Relaxed structures: P42/mnm MgF2(101) on I4/mmm BaO2(110)

3 cells of MgF2(101) on 4 of BaO2(110), with [10-1] along [1-10]; the film is strained by −1.0% and −2.5% in the plane and +1.4% along its normal. The learned potential PET-MAD placed the film on the substrate, for up to three pairs of terminations. DFT then relaxed up to 6 Å on each side of the interface, with the rest of the substrate held and the rest of the film rigid, and the same atoms of each slab alone.

The interface (28 Ba, 96 F, 48 Mg and 56 O atoms), relaxed in r2SCAN+rVV10:
228
Lattice="3.3146 4.2127 0 -10.7085 8.4255 0 0 0 51.2" pbc="T T F"
O -2.091 1.648 6.628
O 1.078 2.562 6.63
Ba -1.019 4.209 6.621
O -7.446 5.861 6.628
O -3.111 5.861 6.628
O -4.277 6.774 6.63
O 0.058 6.774 6.63
Ba -6.373 8.422 6.621
Ba -2.039 8.422 6.621
O -8.466 10.073 6.628
O -5.296 10.987 6.63
Ba -7.393 12.635 6.621
O -4.77 3.755 9.232
O -0.436 3.755 9.232
O -1.603 4.671 9.237
O 2.731 4.671 9.237
O -10.124 7.967 9.232
O -5.79 7.967 9.232
O -6.957 8.884 9.237
O -2.623 8.884 9.237
Ba -3.698 6.315 9.265
Ba 0.637 6.315 9.265
Ba -9.052 10.528 9.265
Ba -4.717 10.528 9.265
Ba 0 0 11.949
O -2.092 1.646 11.949
O -3.263 2.567 11.949
O 1.072 2.567 11.949
Ba -5.354 4.213 11.949
Ba -1.02 4.213 11.949
O -7.446 5.858 11.949
O -3.111 5.859 11.949
O -8.617 6.78 11.949
O -4.282 6.78 11.949
Ba -6.374 8.425 11.949
O -8.466 10.071 11.949
O -0.585 0.461 14.629
Ba -2.677 2.106 14.629
Ba 1.657 2.106 14.629
O -4.769 3.752 14.629
O -0.434 3.752 14.629
O -5.94 4.673 14.629
O -1.605 4.673 14.629
Ba -8.031 6.319 14.629
Ba -3.697 6.319 14.629
O -10.123 7.965 14.629
O -5.789 7.965 14.629
O -6.96 8.886 14.629
Ba 0 0 17.309
O -2.092 1.646 17.309
O -3.263 2.567 17.309
O 1.072 2.567 17.309
Ba -5.354 4.213 17.309
Ba -1.02 4.213 17.309
O -7.446 5.858 17.309
O -3.111 5.859 17.309
O -8.617 6.78 17.309
O -4.282 6.78 17.309
Ba -6.374 8.425 17.309
O -8.466 10.071 17.309
Ba -8.036 6.326 19.943
Ba -9.043 10.53 19.944
O -0.536 0.428 20.041
Ba -2.669 2.101 20.021
O -0.396 3.727 20.042
O -4.811 3.788 20
O -1.562 4.641 20.001
O -5.974 4.705 20.042
Ba -3.705 6.328 20.02
O -5.831 8.005 20.033
O -10.085 7.939 20.074
O -6.993 8.917 20.077
O -8.36 6.599 22.549
O -8.684 10.265 22.55
O -2.015 1.613 22.555
O -3.188 5.899 22.583
O 0.11 6.715 22.585
O -4.332 6.846 22.559
Ba -0.999 4.193 22.7
Ba -2.072 8.449 22.701
Ba -10.628 8.366 22.794
Ba -6.451 8.487 22.798
O 1.307 2.492 23.686
O -7.561 6.059 23.69
F -8.789 8.444 24.901
F -6.796 10.286 24.904
F -1.826 3.043 25.147
F 0.194 4.813 25.118
F -5.039 5.522 25.12
F -2.971 7.356 25.147
Mg -8.358 6.653 25.506
Mg -8.639 10.284 25.504
Mg -1.508 1.278 25.86
Mg -4.762 7.252 25.858
Mg -4.879 3.928 26.105
Mg -1.39 4.592 26.107
F 2.391 3.692 26.419
F -6.649 7.396 26.417
F 0.295 1.885 26.455
F -4.597 9.146 26.454
F -3.175 4.639 26.77
F -1.101 6.418 26.77
F -9.024 7.236 27.452
F -7.913 9.771 27.453
F -1.917 1.787 27.699
F -4.174 6.971 27.697
F -0.591 4.146 27.775
F -5.504 4.598 27.773
Mg -7.436 8.056 28.25
Mg -7.488 11.507 28.251
Mg -0.155 2.363 28.379
Mg -4.024 8.819 28.377
Mg -3.83 5.258 28.517
Mg -0.348 5.929 28.518
F 0.196 0.638 29.111
F -5.785 8.754 29.11
F 1.467 3.104 29.171
F -3.446 3.509 29.246
F -2.138 5.89 29.245
F -7 6.357 29.17
F -8.058 8.661 30.132
F -6.753 11.045 30.133
F -0.891 2.98 30.175
F 0.372 5.43 30.239
F -4.484 5.84 30.237
F -3.253 8.249 30.175
Mg -2.685 2.999 30.973
Mg 0.757 3.701 30.972
Mg -6.254 5.807 30.973
Mg -2.813 6.509 30.972
Mg -9.824 8.615 30.973
Mg -6.382 9.318 30.972
F 1.124 1.968 31.768
F 2.43 4.352 31.768
F -2.445 4.777 31.768
F -1.139 7.161 31.768
F -6.015 7.585 31.768
F -4.709 9.969 31.768
F -1.915 2.499 32.737
F 0.089 4.327 32.737
F -5.485 5.308 32.737
F -3.481 7.135 32.737
F -9.054 8.116 32.737
F -7.05 9.944 32.737
Mg -1.679 4.277 33.534
Mg 1.762 4.979 33.533
Mg -5.249 7.085 33.534
Mg -1.807 7.787 33.533
Mg -8.818 9.893 33.534
Mg -5.377 10.596 33.533
F 0.121 1.418 34.329
F 2.13 3.247 34.329
F -3.448 4.226 34.329
F -1.44 6.055 34.329
F -7.018 7.035 34.329
F -5.009 8.864 34.329
F -0.91 3.777 35.298
F 1.095 5.605 35.298
F -4.479 6.586 35.298
F -2.475 8.414 35.298
F -8.049 9.394 35.298
F -6.044 11.222 35.298
Mg -0.547 2.044 36.093
Mg -4.116 4.853 36.093
Mg -0.674 5.555 36.094
Mg -7.686 7.661 36.093
Mg -4.243 8.363 36.094
Mg -7.813 11.172 36.094
F -0.179 0.312 36.889
F 1.127 2.696 36.89
F -3.749 3.12 36.889
F -2.443 5.504 36.89
F -7.318 5.929 36.889
F -6.012 8.313 36.89
F -1.214 2.67 37.858
F 0.096 5.055 37.858
F -4.784 5.479 37.858
F -3.474 7.864 37.858
F -8.353 8.287 37.858
F -7.043 10.672 37.858
Mg -2.983 2.62 38.655
Mg 0.459 3.322 38.654
Mg -6.552 5.428 38.655
Mg -3.111 6.131 38.654
Mg -10.122 8.237 38.655
Mg -6.68 8.939 38.654
F 0.826 1.59 39.45
F -2.743 4.398 39.45
F -6.313 7.207 39.45
F 2.132 3.974 39.45
F -1.437 6.782 39.45
F -5.007 9.591 39.45
F -2.246 2.108 40.435
F -0.211 3.916 40.435
F -5.815 4.917 40.435
F -3.78 6.724 40.435
F -9.385 7.725 40.435
F -7.35 9.532 40.435
Mg -1.971 3.877 41.227
Mg 1.443 4.601 41.227
Mg -5.54 6.686 41.227
Mg -2.126 7.41 41.227
Mg -9.11 9.494 41.227
Mg -5.696 10.218 41.227
F -0.192 1.073 41.957
F 1.869 2.862 41.957
F -3.762 3.881 41.957
F -1.701 5.671 41.957
F -7.331 6.69 41.957
F -5.27 8.479 41.957
F -1.262 3.404 43.075
F 0.815 5.182 43.074
F -4.831 6.212 43.075
F -2.755 7.991 43.074
F -8.401 9.021 43.075
F -6.324 10.799 43.074
Mg -0.72 1.621 43.76
Mg -4.29 4.429 43.76
Mg -1.045 5.286 43.762
Mg -7.859 7.237 43.76
Mg -4.614 8.094 43.762
Mg -8.184 10.903 43.762
F 0.802 2.379 44.565
F 2.9 4.136 44.568
F -2.768 5.188 44.565
F -0.67 6.944 44.568
F -6.337 7.996 44.565
F -4.239 9.753 44.568

The strained slab of P42/mnm MgF2(101) alone (96 F and 48 Mg atoms), relaxed in r2SCAN+rVV10:
144
Lattice="3.3146 4.2127 0 -10.7085 8.4255 0 0 0 33.6" pbc="T T F"
F -1.708 2.881 7.053
F 0.413 4.623 7.053
F -5.277 5.689 7.053
F -3.156 7.431 7.053
F -8.846 8.498 7.053
F -6.726 10.24 7.053
Mg -1.379 1.184 7.841
Mg -4.948 3.992 7.841
Mg -1.314 4.543 7.841
Mg -8.517 6.801 7.841
Mg -4.883 7.351 7.841
Mg -8.453 10.16 7.841
F 0.396 1.854 8.527
F 2.488 3.617 8.527
F -3.174 4.662 8.527
F -1.08 6.425 8.527
F -6.743 7.47 8.527
F -4.65 9.234 8.527
F -1.904 1.716 9.651
F -0.673 4.158 9.652
F -5.473 4.524 9.652
F -4.242 6.966 9.652
F -9.043 7.333 9.652
F -7.812 9.775 9.652
Mg -0.226 2.42 10.376
Mg -3.795 5.228 10.376
Mg -0.383 5.954 10.376
Mg -7.365 8.037 10.376
Mg -3.953 8.763 10.376
Mg -7.522 11.571 10.376
F 0.175 0.7 11.164
F 1.421 3.13 11.164
F -3.395 3.509 11.165
F -2.149 5.939 11.164
F -6.964 6.317 11.165
F -5.718 8.747 11.164
F -0.902 3.009 12.168
F 0.348 5.436 12.169
F -4.471 5.817 12.168
F -3.221 8.244 12.169
F -8.041 8.626 12.168
F -6.791 11.053 12.169
Mg -2.682 3.001 12.958
Mg 0.759 3.704 12.957
Mg -6.251 5.81 12.958
Mg -2.81 6.512 12.957
Mg -9.821 8.618 12.958
Mg -6.38 9.32 12.957
F 1.127 1.971 13.753
F 2.433 4.355 13.754
F -2.443 4.78 13.753
F -1.137 7.163 13.754
F -6.012 7.588 13.753
F -4.706 9.972 13.754
F -1.913 2.502 14.722
F 0.092 4.33 14.722
F -5.482 5.31 14.722
F -3.478 7.138 14.722
F -9.052 8.119 14.722
F -7.047 9.947 14.722
Mg -1.676 4.279 15.519
Mg 1.765 4.981 15.518
Mg -5.246 7.088 15.519
Mg -1.805 7.79 15.518
Mg -8.815 9.896 15.519
Mg -5.374 10.599 15.518
F 0.124 1.42 16.314
F 2.132 3.249 16.314
F -3.446 4.229 16.314
F -1.437 6.058 16.314
F -7.015 7.037 16.314
F -5.006 8.866 16.314
F -0.907 3.78 17.283
F 1.097 5.608 17.283
F -4.476 6.588 17.283
F -2.472 8.416 17.283
F -8.046 9.397 17.283
F -6.042 11.225 17.283
Mg -0.544 2.047 18.078
Mg -4.114 4.855 18.078
Mg -0.671 5.557 18.08
Mg -7.683 7.664 18.078
Mg -4.24 8.366 18.08
Mg -7.81 11.174 18.08
F -0.177 0.315 18.875
F 1.13 2.698 18.875
F -3.746 3.123 18.875
F -2.44 5.507 18.875
F -7.316 5.931 18.875
F -6.009 8.315 18.875
F -1.212 2.673 19.843
F 0.099 5.058 19.843
F -4.781 5.481 19.843
F -3.471 7.867 19.843
F -8.351 8.29 19.843
F -7.04 10.675 19.843
Mg -2.98 2.623 20.64
Mg 0.462 3.325 20.639
Mg -6.549 5.431 20.64
Mg -3.108 6.133 20.639
Mg -10.119 8.24 20.64
Mg -6.677 8.942 20.639
F 0.829 1.593 21.435
F 2.135 3.976 21.436
F -2.74 4.401 21.435
F -1.434 6.785 21.436
F -6.31 7.21 21.435
F -5.004 9.593 21.436
F -2.243 2.111 22.42
F -0.208 3.918 22.42
F -5.812 4.92 22.42
F -3.777 6.727 22.42
F -9.382 7.728 22.42
F -7.347 9.535 22.42
Mg -1.968 3.88 23.212
Mg 1.446 4.604 23.212
Mg -5.538 6.688 23.212
Mg -2.123 7.412 23.212
Mg -9.107 9.497 23.212
Mg -5.693 10.221 23.212
F -0.189 1.076 23.943
F 1.871 2.865 23.943
F -3.759 3.884 23.943
F -1.698 5.673 23.943
F -7.328 6.693 23.943
F -5.268 8.482 23.943
F -1.259 3.407 25.06
F 0.818 5.185 25.06
F -4.829 6.215 25.06
F -2.752 7.994 25.06
F -8.398 9.024 25.06
F -6.321 10.802 25.06
Mg -0.717 1.623 25.745
Mg -4.287 4.432 25.745
Mg -1.042 5.289 25.747
Mg -7.856 7.24 25.745
Mg -4.611 8.097 25.747
Mg -8.181 10.906 25.747
F 0.805 2.382 26.551
F 2.902 4.138 26.553
F -2.765 5.19 26.551
F -0.667 6.947 26.553
F -6.334 7.999 26.551
F -4.237 9.755 26.553
